Relaxed crystal structures

Ca12Fe3Al4Zr8SbSi4O48 (C2), relaxed in r2SCAN+U:
{"group": "C2", "cell": {"a": 17.732, "b": 12.679, "c": 17.78, "beta": 91.22}, "sites": [["Ca", "2a", 0, 0.4913, 0], ["Ca", "2a", 0, 0.993, 0], ["Ca", "2b", 0, 0.5, 0.5], ["Ca", "2b", 0, 0.9991, 0.5], ["Ca", "4c", 0.0621, 0.3677, 0.686], ["Ca", "4c", 0.0623, 0.6223, 0.3106], ["Ca", "4c", 0.0624, 0.8687, 0.1847], ["Ca", "4c", 0.0636, 0.1178, 0.8123], ["Ca", "4c", 0.185, 0.1269, 0.4413], ["Ca", "4c", 0.1857, 0.6204, 0.938], ["Ca", "4c", 0.1886, 0.8747, 0.5609], ["Ca", "4c", 0.1913, 0.3701, 0.0631], ["Ca", "4c", 0.2472, 0.737, 0.2523], ["Ca", "4c", 0.2489, 0.7549, 0.7481], ["Fe", "2a", 0, 0.7423, 0], ["Fe", "2b", 0, 0.2513, 0.5], ["Fe", "4c", 0.0609, 0.875, 0.6872], ["Fe", "4c", 0.0645, 0.3692, 0.1873], ["Al", "2a", 0, 0.2417, 0], ["Al", "2b", 0, 0.7495, 0.5], ["Al", "4c", 0.1873, 0.8682, 0.0628], ["Al", "4c", 0.1877, 0.3726, 0.5637], ["Al", "4c", 0.2493, 0.9954, 0.7506], ["Zr", "4c", 0.121, 0.8696, 0.375], ["Zr", "4c", 0.1223, 0.8723, 0.874], ["Zr", "4c", 0.1234, 0.3621, 0.8795], ["Zr", "4c", 0.1242, 0.12, 0.1248], ["Zr", "4c", 0.1243, 0.3761, 0.3756], ["Zr", "4c", 0.1243, 0.6302, 0.6206], ["Zr", "4c", 0.1258, 0.1194, 0.6239], ["Zr", "4c", 0.1258, 0.6178, 0.1233], ["Sb", "4c", 0.2386, 0.4949, 0.7408], ["Si", "4c", 0.0616, 0.1237, 0.3131], ["Si", "4c", 0.0637, 0.6186, 0.8124], ["Si", "4c", 0.1874, 0.1163, 0.9407], ["Si", "4c", 0.1868, 0.6234, 0.4359], ["O", "4c", 0.0202, 0.3509, 0.424], ["O", "4c", 0.0198, 0.8415, 0.9248], ["O", "4c", 0.021, 0.6582, 0.5732], ["O", "4c", 0.0226, 0.1511, 0.0735], ["O", "4c", 0.0239, 0.6568, 0.1793], ["O", "4c", 0.026, 0.1644, 0.6817], ["O", "4c", 0.0324, 0.3086, 0.8141], ["O", "4c", 0.0417, 0.8067, 0.3051], ["O", "4c", 0.0569, 0.9361, 0.7912], ["O", "4c", 0.0605, 0.4316, 0.2837], ["O", "4c", 0.0703, 0.0829, 0.2262], ["O", "4c", 0.0712, 0.8391, 0.4739], ["O", "4c", 0.0724, 0.3325, 0.9787], ["O", "4c", 0.0723, 0.5802, 0.7246], ["O", "4c", 0.0778, 0.1531, 0.5179], ["O", "4c", 0.0781, 0.6426, 0.0167], ["O", "4c", 0.0812, 0.0293, 0.3737], ["O", "4c", 0.085, 0.523, 0.8718], ["O", "4c", 0.0858, 0.4651, 0.1094], ["O", "4c", 0.0882, 0.9726, 0.6044], ["O", "4c", 0.1198, 0.9667, 0.0864], ["O", "4c", 0.1206, 0.2192, 0.3337], ["O", "4c", 0.1206, 0.4714, 0.5869], ["O", "4c", 0.1219, 0.5335, 0.4192], ["O", "4c", 0.1228, 0.0266, 0.9243], ["O", "4c", 0.1241, 0.7132, 0.8326], ["O", "4c", 0.1424, 0.2718, 0.1646], ["O", "4c", 0.143, 0.775, 0.6607], ["O", "4c", 0.1654, 0.7709, 0.1317], ["O", "4c", 0.1665, 0.2749, 0.6315], ["O", "4c", 0.1684, 0.2068, 0.8776], ["O", "4c", 0.1701, 0.7127, 0.3708], ["O", "4c", 0.1724, 0.375, 0.7747], ["O", "4c", 0.1763, 0.087, 0.7286], ["O", "4c", 0.1761, 0.5845, 0.2266], ["O", "4c", 0.1759, 0.9018, 0.2688], ["O", "4c", 0.1816, 0.672, 0.5209], ["O", "4c", 0.1844, 0.3238, 0.4695], ["O", "4c", 0.1838, 0.8175, 0.9696], ["O", "4c", 0.1849, 0.1635, 0.0268], ["O", "4c", 0.2184, 0.9227, 0.4315], ["O", "4c", 0.2188, 0.4195, 0.9346], ["O", "4c", 0.2241, 0.4072, 0.3216], ["O", "4c", 0.224, 0.9052, 0.8224], ["O", "4c", 0.2262, 0.5709, 0.0657], ["O", "4c", 0.2275, 0.0756, 0.5672], ["O", "4c", 0.234, 0.0897, 0.1766], ["O", "4c", 0.2405, 0.6112, 0.6647]]}

Ca12Fe4Al4Zr7TiSi4O48 (P1), relaxed in r2SCAN+U:
{"group": "P1", "cell": {"a": 10.834, "b": 10.839, "c": 10.831, "alpha": 109.13, "beta": 109.07, "gamma": 110.27}, "sites": [["Ca", "1a", 0.2501, 0.2501, 0], ["Ca", "1a", 0.752, 0.7477, -0.0032], ["Ca", "1a", 0.9989, 0.5016, 0.5022], ["Ca", "1a", 0.5018, -0.0001, 0.5001], ["Ca", "1a", 0.2433, 0.8717, 0.8726], ["Ca", "1a", 0.1261, 0.9974, 0.3718], ["Ca", "1a", 0.001, 0.3738, 0.1266], ["Ca", "1a", 0.6306, 0.7522, 0.6293], ["Ca", "1a", 0.7515, 0.872, 0.3739], ["Ca", "1a", 0.1192, 0.4997, 0.8707], ["Ca", "1a", 0.5032, 0.3763, 0.6226], ["Ca", "1a", 0.6242, 0.2482, 0.1215], ["Fe", "1a", 0.4994, 0.8739, 0.1233], ["Fe", "1a", 0.1253, 0.2481, 0.6229], ["Fe", "1a", 0.754, 0.3776, 0.8732], ["Fe", "1a", 0.6293, 0.5012, 0.3793], ["Al", "1a", 0.9964, 0.8706, 0.6252], ["Al", "1a", 0.1209, 0.7474, 0.1183], ["Al", "1a", 0.2511, 0.3746, 0.3744], ["Al", "1a", 0.6253, 0, 0.8746], ["Ti", "1a", 0.8748, 0.6272, 0.7511], ["Zr", "1a", 0.3738, 0.124, 0.2469], ["Zr", "1a", 0.8757, 0.1227, 0.2481], ["Zr", "1a", 0.8771, 0.1243, 0.7514], ["Zr", "1a", 0.3739, 0.1214, 0.7465], ["Zr", "1a", 0.3737, 0.625, 0.7473], ["Zr", "1a", 0.3748, 0.6261, 0.2508], ["Zr", "1a", 0.8774, 0.6238, 0.2502], ["Si", "1a", -0.0003, -0.0053, -0.0038], ["Si", "1a", 0.2499, 0.7491, 0.4984], ["Si", "1a", 0.5003, 0.4992, -0.0012], ["Si", "1a", 0.7519, 0.2553, 0.5035], ["O", "1a", 0.7565, 0.5349, 0.8315], ["O", "1a", 0.47, 0.307, 0.2177], ["O", "1a", 0.6941, 0.9091, 0.1608], ["O", "1a", 0.0905, 0.2514, 0.7832], ["O", "1a", 0.5573, 0.2202, 0.7167], ["O", "1a", 0.1602, 0.4432, 0.6605], ["O", "1a", 0.5045, 0.8401, 0.2849], ["O", "1a", 0.7828, 0.4962, 0.3362], ["O", "1a", 0.064, 0.3301, 0.336], ["O", "1a", 0.6685, 0.0043, 0.7306], ["O", "1a", 0.9875, 0.7224, 0.6676], ["O", "1a", 0.2712, 0.9341, 0.2627], ["O", "1a", 0.2537, 0.4174, 0.2296], ["O", "1a", 0.9754, 0.7441, 0.1614], ["O", "1a", 0.1851, 0.0186, 0.7657], ["O", "1a", 0.5824, 0.8129, 0.836], ["O", "1a", 0.4615, 0.3242, 0.9486], ["O", "1a", 0.6751, 0.6235, 0.136], ["O", "1a", 0.3769, 0.513, 0.0497], ["O", "1a", 0.4889, 0.5367, 0.8616], ["O", "1a", 0.8739, 0.4315, 0.6404], ["O", "1a", 0.7649, 0.1311, 0.5538], ["O", "1a", 0.7908, 0.2396, 0.3667], ["O", "1a", 0.5759, 0.2146, 0.4504], ["O", "1a", 0.3797, 0.7404, 0.4562], ["O", "1a", 0.2576, 0.7157, 0.6372], ["O", "1a", 0.284, 0.9214, 0.5401], ["O", "1a", 0.0779, 0.6186, 0.3594], ["O", "1a", 0.9648, 0.0057, 0.1346], ["O", "1a", 0.1732, 0.0317, 0.0405], ["O", "1a", 0.8723, 0.8207, 0.8578], ["O", "1a", 0.9901, 0.1243, 0.9539], ["O", "1a", 0.9723, 0.0914, 0.4262], ["O", "1a", 0.9075, 0.3329, 0.8788], ["O", "1a", 0.6807, 0.5504, 0.5804], ["O", "1a", 0.4567, 0.0273, 0.1211], ["O", "1a", 0.5828, 0.6524, 0.3779], ["O", "1a", 0.7939, 0.4163, 0.0687], ["O", "1a", 0.2782, 0.2047, 0.6206], ["O", "1a", 0.3425, 0.721, 0.9263], ["O", "1a", 0.0645, 0.7017, 0.9271], ["O", "1a", 0.2931, 0.2291, 0.3684], ["O", "1a", 0.7707, 0.1399, 0.0628], ["O", "1a", 0.8582, 0.9213, 0.6286], ["O", "1a", 0.4798, 0.0419, 0.8678], ["O", "1a", 0.3924, 0.5204, 0.5622], ["O", "1a", 0.1739, 0.6115, 0.1268], ["O", "1a", 0.957, 0.8229, 0.4381]]}

Ca12BiFe4Al3Zr8Si4O48 (C2), relaxed in r2SCAN+U:
{"group": "C2", "cell": {"a": 17.76, "b": 12.767, "c": 12.476, "beta": 134.49}, "sites": [["Ca", "2a", 0, 0, 0], ["Ca", "2a", 0, 0.4848, 0], ["Ca", "2b", 0, 0.2449, 0.5], ["Ca", "2b", 0, 0.7411, 0.5], ["Ca", "4c", 0.1249, 0.1197, 0.3742], ["Ca", "4c", 0.1281, 0.6122, 0.8774], ["Ca", "4c", 0.2488, 0.3712, 0.6221], ["Ca", "4c", 0.2498, 0.3653, 0.1237], ["Bi", "2a", 0, 0.7424, 0], ["Fe", "2a", 0, 0.242, 0], ["Fe", "2b", 0, 0.9931, 0.5], ["Fe", "4c", 0.1235, 0.6187, 0.3737], ["Al", "2b", 0, 0.4931, 0.5], ["Al", "4c", 0.123, 0.1212, 0.8733], ["Zr", "4c", 0.0002, 0.3674, 0.7492], ["Zr", "4c", 0.0008, 0.8743, 0.7473], ["Zr", "4c", 0.2446, 0.1136, 0.7468], ["Zr", "4c", 0.249, 0.6158, 0.7503], ["Si", "4c", 0.2488, 0.8653, 0.626], ["Si", "4c", 0.2498, 0.8675, 0.1257], ["O", "4c", 0.0227, 0.7176, 0.32], ["O", "4c", 0.0287, 0.5174, 0.2274], ["O", "4c", 0.0324, 0.2162, 0.7331], ["O", "4c", 0.0328, 0.0259, 0.8291], ["O", "4c", 0.052, 0.4017, 0.4571], ["O", "4c", 0.0587, 0.3386, 0.9608], ["O", "4c", 0.0611, 0.8943, 0.6547], ["O", "4c", 0.0685, 0.8628, 0.1731], ["O", "4c", 0.0946, 0.0923, 0.5375], ["O", "4c", 0.0952, 0.5841, 0.6441], ["O", "4c", 0.0988, 0.1452, 0.152], ["O", "4c", 0.106, 0.6221, 0.0439], ["O", "4c", 0.1544, 0.8236, 0.9536], ["O", "4c", 0.1563, 0.9115, 0.4561], ["O", "4c", 0.1582, 0.3235, 0.3633], ["O", "4c", 0.1597, 0.4107, 0.8674], ["O", "4c", 0.2053, 0.7716, 0.6616], ["O", "4c", 0.2076, 0.2753, 0.7507], ["O", "4c", 0.2082, 0.961, 0.1633], ["O", "4c", 0.209, 0.0645, 0.8644], ["O", "4c", 0.2099, 0.4565, 0.2508], ["O", "4c", 0.2165, 0.1712, 0.0614], ["O", "4c", 0.2177, 0.6763, 0.3661], ["O", "4c", 0.223, 0.5608, 0.5694]]}

Ca12YFe3Al4Zr8Si4O48 (C2), relaxed in r2SCAN+U:
{"group": "C2", "cell": {"a": 17.716, "b": 12.721, "c": 12.452, "beta": 134.51}, "sites": [["Ca", "2a", 0, 0, 0], ["Ca", "2a", 0, 0.4823, 0], ["Ca", "2b", 0, 0.2426, 0.5], ["Ca", "2b", 0, 0.7384, 0.5], ["Ca", "4c", 0.1244, 0.8698, 0.8738], ["Ca", "4c", 0.1282, 0.3644, 0.3796], ["Ca", "4c", 0.2479, 0.6166, 0.8742], ["Ca", "4c", 0.2487, 0.1122, 0.6228], ["Y", "2a", 0, 0.7412, 0], ["Fe", "2b", 0, 0.9901, 0.5], ["Fe", "4c", 0.1236, 0.3622, 0.8743], ["Al", "2a", 0, 0.2415, 0], ["Al", "2b", 0, 0.4908, 0.5], ["Al", "4c", 0.1236, 0.8656, 0.3732], ["Zr", "4c", 0.0025, 0.117, 0.253], ["Zr", "4c", 0.0042, 0.6107, 0.2553], ["Zr", "4c", 0.2484, 0.8631, 0.7488], ["Zr", "4c", 0.2489, 0.3719, 0.7508], ["Si", "4c", 0.2495, 0.6159, 0.1258], ["Si", "4c", 0.2496, 0.6172, 0.6258], ["O", "4c", 0.0235, 0.2677, 0.7165], ["O", "4c", 0.0246, 0.4588, 0.8279], ["O", "4c", 0.0323, 0.7671, 0.3235], ["O", "4c", 0.0353, 0.965, 0.2406], ["O", "4c", 0.0504, 0.1521, 0.9531], ["O", "4c", 0.0518, 0.5819, 0.6468], ["O", "4c", 0.0604, 0.0892, 0.4651], ["O", "4c", 0.0686, 0.6255, 0.1687], ["O", "4c", 0.0961, 0.4006, 0.5474], ["O", "4c", 0.0956, 0.8902, 0.6513], ["O", "4c", 0.098, 0.3306, 0.1443], ["O", "4c", 0.1014, 0.8583, 0.0399], ["O", "4c", 0.1515, 0.6568, 0.952], ["O", "4c", 0.1573, 0.0767, 0.864], ["O", "4c", 0.1606, 0.1646, 0.3671], ["O", "4c", 0.1607, 0.5668, 0.4568], ["O", "4c", 0.2004, 0.7073, 0.6569], ["O", "4c", 0.2033, 0.0289, 0.2445], ["O", "4c", 0.2114, 0.2107, 0.7548], ["O", "4c", 0.2111, 0.8156, 0.3609], ["O", "4c", 0.2117, 0.5198, 0.1671], ["O", "4c", 0.2153, 0.9144, 0.561], ["O", "4c", 0.2182, 0.4279, 0.8741], ["O", "4c", 0.2252, 0.3036, 0.0709]]}

Ca12Fe4Al4Zr7GeSi4O48 (P1), relaxed in r2SCAN+U:
{"group": "P1", "cell": {"a": 10.834, "b": 10.825, "c": 10.809, "alpha": 109.07, "beta": 109.11, "gamma": 110.33}, "sites": [["Ca", "1a", 0.2501, 0.2501, 0], ["Ca", "1a", 0.7519, 0.7472, -0.0044], ["Ca", "1a", 0.9992, 0.5018, 0.5025], ["Ca", "1a", 0.5029, 0.0002, 0.5003], ["Ca", "1a", 0.2438, 0.871, 0.8722], ["Ca", "1a", 0.1267, 0.9971, 0.3702], ["Ca", "1a", 0.0002, 0.3731, 0.1259], ["Ca", "1a", 0.6307, 0.7519, 0.6289], ["Ca", "1a", 0.7515, 0.8696, 0.3725], ["Ca", "1a", 0.118, 0.4987, 0.868], ["Ca", "1a", 0.504, 0.3766, 0.622], ["Ca", "1a", 0.6239, 0.2482, 0.1203], ["Fe", "1a", 0.4998, 0.8738, 0.1232], ["Fe", "1a", 0.1252, 0.2468, 0.6219], ["Fe", "1a", 0.7564, 0.3793, 0.871], ["Fe", "1a", 0.633, 0.5023, 0.382], ["Al", "1a", 0.9941, 0.8674, 0.6263], ["Al", "1a", 0.1172, 0.7456, 0.113], ["Al", "1a", 0.2512, 0.3741, 0.3733], ["Al", "1a", 0.6255, 0.0001, 0.874], ["Ge", "1a", 0.8754, 0.6288, 0.7515], ["Zr", "1a", 0.3744, 0.1241, 0.2464], ["Zr", "1a", 0.8757, 0.1225, 0.248], ["Zr", "1a", 0.8772, 0.1236, 0.7506], ["Zr", "1a", 0.3734, 0.1206, 0.7454], ["Zr", "1a", 0.3739, 0.6245, 0.7465], ["Zr", "1a", 0.3744, 0.6259, 0.2494], ["Zr", "1a", 0.8776, 0.6231, 0.2492], ["Si", "1a", -0.0001, -0.0073, -0.0051], ["Si", "1a", 0.25, 0.7487, 0.497], ["Si", "1a", 0.5003, 0.4986, -0.0019], ["Si", "1a", 0.7529, 0.2582, 0.5051], ["O", "1a", 0.7606, 0.5375, 0.8281], ["O", "1a", 0.4715, 0.3084, 0.2192], ["O", "1a", 0.694, 0.9084, 0.1598], ["O", "1a", 0.0908, 0.2502, 0.7824], ["O", "1a", 0.558, 0.2216, 0.7172], ["O", "1a", 0.1606, 0.4422, 0.6593], ["O", "1a", 0.506, 0.8406, 0.2856], ["O", "1a", 0.7835, 0.4949, 0.3352], ["O", "1a", 0.0644, 0.3296, 0.3358], ["O", "1a", 0.668, 0.0043, 0.7296], ["O", "1a", 0.9854, 0.7194, 0.6712], ["O", "1a", 0.2691, 0.9321, 0.2581], ["O", "1a", 0.2525, 0.4166, 0.2276], ["O", "1a", 0.9743, 0.7439, 0.1599], ["O", "1a", 0.1841, 0.0155, 0.7637], ["O", "1a", 0.5827, 0.8129, 0.8357], ["O", "1a", 0.4609, 0.3232, 0.9483], ["O", "1a", 0.6751, 0.6232, 0.1358], ["O", "1a", 0.3769, 0.5129, 0.0485], ["O", "1a", 0.4897, 0.5356, 0.8604], ["O", "1a", 0.8755, 0.435, 0.6419], ["O", "1a", 0.7659, 0.1336, 0.5551], ["O", "1a", 0.792, 0.2404, 0.3678], ["O", "1a", 0.5762, 0.2158, 0.451], ["O", "1a", 0.3798, 0.7399, 0.4553], ["O", "1a", 0.2574, 0.7155, 0.6363], ["O", "1a", 0.2841, 0.9212, 0.5382], ["O", "1a", 0.078, 0.6175, 0.3575], ["O", "1a", 0.9647, 0.0049, 0.1336], ["O", "1a", 0.1738, 0.0312, 0.0393], ["O", "1a", 0.8724, 0.8178, 0.8566], ["O", "1a", 0.9893, 0.1221, 0.9523], ["O", "1a", 0.9718, 0.0892, 0.425], ["O", "1a", 0.9087, 0.3327, 0.8788], ["O", "1a", 0.6883, 0.5558, 0.586], ["O", "1a", 0.4578, 0.0278, 0.1208], ["O", "1a", 0.5818, 0.6503, 0.3768], ["O", "1a", 0.7934, 0.4165, 0.066], ["O", "1a", 0.2783, 0.2042, 0.6196], ["O", "1a", 0.3427, 0.7205, 0.9257], ["O", "1a", 0.059, 0.6971, 0.9196], ["O", "1a", 0.2932, 0.2286, 0.3676], ["O", "1a", 0.771, 0.1404, 0.0625], ["O", "1a", 0.8567, 0.9196, 0.6277], ["O", "1a", 0.4796, 0.0412, 0.8668], ["O", "1a", 0.3935, 0.5206, 0.5612], ["O", "1a", 0.1742, 0.6126, 0.1242], ["O", "1a", 0.9563, 0.8197, 0.4392]]}

Ca12Fe3InAl4Zr8Si4O48 (C2), relaxed in r2SCAN+U:
{"group": "C2", "cell": {"a": 17.719, "b": 12.665, "c": 12.443, "beta": 134.54}, "sites": [["Ca", "2a", 0, 0, 0], ["Ca", "2a", 0, 0.4966, 0], ["Ca", "2b", 0, 0.2431, 0.5], ["Ca", "2b", 0, 0.7546, 0.5], ["Ca", "4c", 0.124, 0.6259, 0.3735], ["Ca", "4c", 0.1275, 0.1229, 0.878], ["Ca", "4c", 0.2493, 0.3741, 0.375], ["Ca", "4c", 0.2491, 0.8718, 0.1238], ["Fe", "2a", 0, 0.7479, 0], ["Fe", "4c", 0.1239, 0.1217, 0.3742], ["In", "2b", 0, 0.4992, 0.5], ["Al", "2a", 0, 0.2485, 0], ["Al", "2b", 0, 0.9992, 0.5], ["Al", "4c", 0.1243, 0.6235, 0.8741], ["Zr", "4c", 0.0025, 0.8744, 0.7526], ["Zr", "4c", 0.0027, 0.3709, 0.7539], ["Zr", "4c", 0.2488, 0.1277, 0.2495], ["Zr", "4c", 0.249, 0.6213, 0.2492], ["Si", "4c", 0.2496, 0.3743, 0.1251], ["Si", "4c", 0.2499, 0.3736, 0.6253], ["O", "4c", 0.024, 0.026, 0.2179], ["O", "4c", 0.0247, 0.2186, 0.3287], ["O", "4c", 0.0332, 0.5258, 0.8277], ["O", "4c", 0.0351, 0.7218, 0.7389], ["O", "4c", 0.051, 0.9089, 0.4544], ["O", "4c", 0.0519, 0.3397, 0.1471], ["O", "4c", 0.0605, 0.847, 0.9649], ["O", "4c", 0.0665, 0.3894, 0.6652], ["O", "4c", 0.0961, 0.1579, 0.0476], ["O", "4c", 0.0963, 0.6482, 0.1516], ["O", "4c", 0.0975, 0.089, 0.6445], ["O", "4c", 0.1004, 0.6098, 0.54], ["O", "4c", 0.1543, 0.4151, 0.451], ["O", "4c", 0.1564, 0.8328, 0.3628], ["O", "4c", 0.1599, 0.3252, 0.9547], ["O", "4c", 0.1603, 0.9218, 0.8669], ["O", "4c", 0.2013, 0.4646, 0.1579], ["O", "4c", 0.2032, 0.785, 0.7454], ["O", "4c", 0.2094, 0.9679, 0.2535], ["O", "4c", 0.2099, 0.2785, 0.665], ["O", "4c", 0.2139, 0.5727, 0.8659], ["O", "4c", 0.2156, 0.6738, 0.0616], ["O", "4c", 0.2203, 0.1853, 0.3751], ["O", "4c", 0.2242, 0.0622, 0.57]]}

Ca12Fe4GaAl3Zr8Si4O48 (C2), relaxed in r2SCAN+U:
{"group": "C2", "cell": {"a": 17.709, "b": 12.626, "c": 12.432, "beta": 134.57}, "sites": [["Ca", "2a", 0, 0, 0], ["Ca", "2a", 0, 0.4989, 0], ["Ca", "2b", 0, 0.248, 0.5], ["Ca", "2b", 0, 0.752, 0.5], ["Ca", "4c", 0.1238, 0.6251, 0.3735], ["Ca", "4c", 0.1271, 0.1242, 0.8776], ["Ca", "4c", 0.2496, 0.3749, 0.3748], ["Ca", "4c", 0.2497, 0.8742, 0.1246], ["Fe", "2a", 0, 0.7491, 0], ["Fe", "2b", 0, 0.5003, 0.5], ["Fe", "4c", 0.1243, 0.1248, 0.3744], ["Ga", "2a", 0, 0.2494, 0], ["Al", "2b", 0, 0.0001, 0.5], ["Al", "4c", 0.1244, 0.6251, 0.8744], ["Zr", "4c", 0.002, 0.3753, 0.7512], ["Zr", "4c", 0.0016, 0.875, 0.7513], ["Zr", "4c", 0.2483, 0.6257, 0.7487], ["Zr", "4c", 0.2498, 0.6226, 0.2493], ["Si", "4c", 0.2498, 0.3743, 0.6251], ["Si", "4c", 0.25, 0.3746, 0.125], ["O", "4c", 0.0255, 0.0272, 0.2207], ["O", "4c", 0.0245, 0.2221, 0.3289], ["O", "4c", 0.0336, 0.5285, 0.8314], ["O", "4c", 0.0337, 0.7218, 0.7355], ["O", "4c", 0.0519, 0.9089, 0.4561], ["O", "4c", 0.0559, 0.3454, 0.1534], ["O", "4c", 0.0603, 0.8478, 0.9641], ["O", "4c", 0.0608, 0.4013, 0.6563], ["O", "4c", 0.0964, 0.5999, 0.5406], ["O", "4c", 0.0966, 0.0908, 0.6448], ["O", "4c", 0.0973, 0.6498, 0.1522], ["O", "4c", 0.0988, 0.1539, 0.0473], ["O", "4c", 0.1561, 0.4176, 0.4512], ["O", "4c", 0.1566, 0.8318, 0.3623], ["O", "4c", 0.1589, 0.3274, 0.9529], ["O", "4c", 0.1596, 0.9217, 0.8666], ["O", "4c", 0.2031, 0.4655, 0.1593], ["O", "4c", 0.2029, 0.784, 0.7462], ["O", "4c", 0.2071, 0.2806, 0.6629], ["O", "4c", 0.2078, 0.9677, 0.2515], ["O", "4c", 0.2147, 0.5723, 0.8689], ["O", "4c", 0.2159, 0.6769, 0.0616], ["O", "4c", 0.2234, 0.0645, 0.5695], ["O", "4c", 0.2227, 0.1848, 0.3759]]}
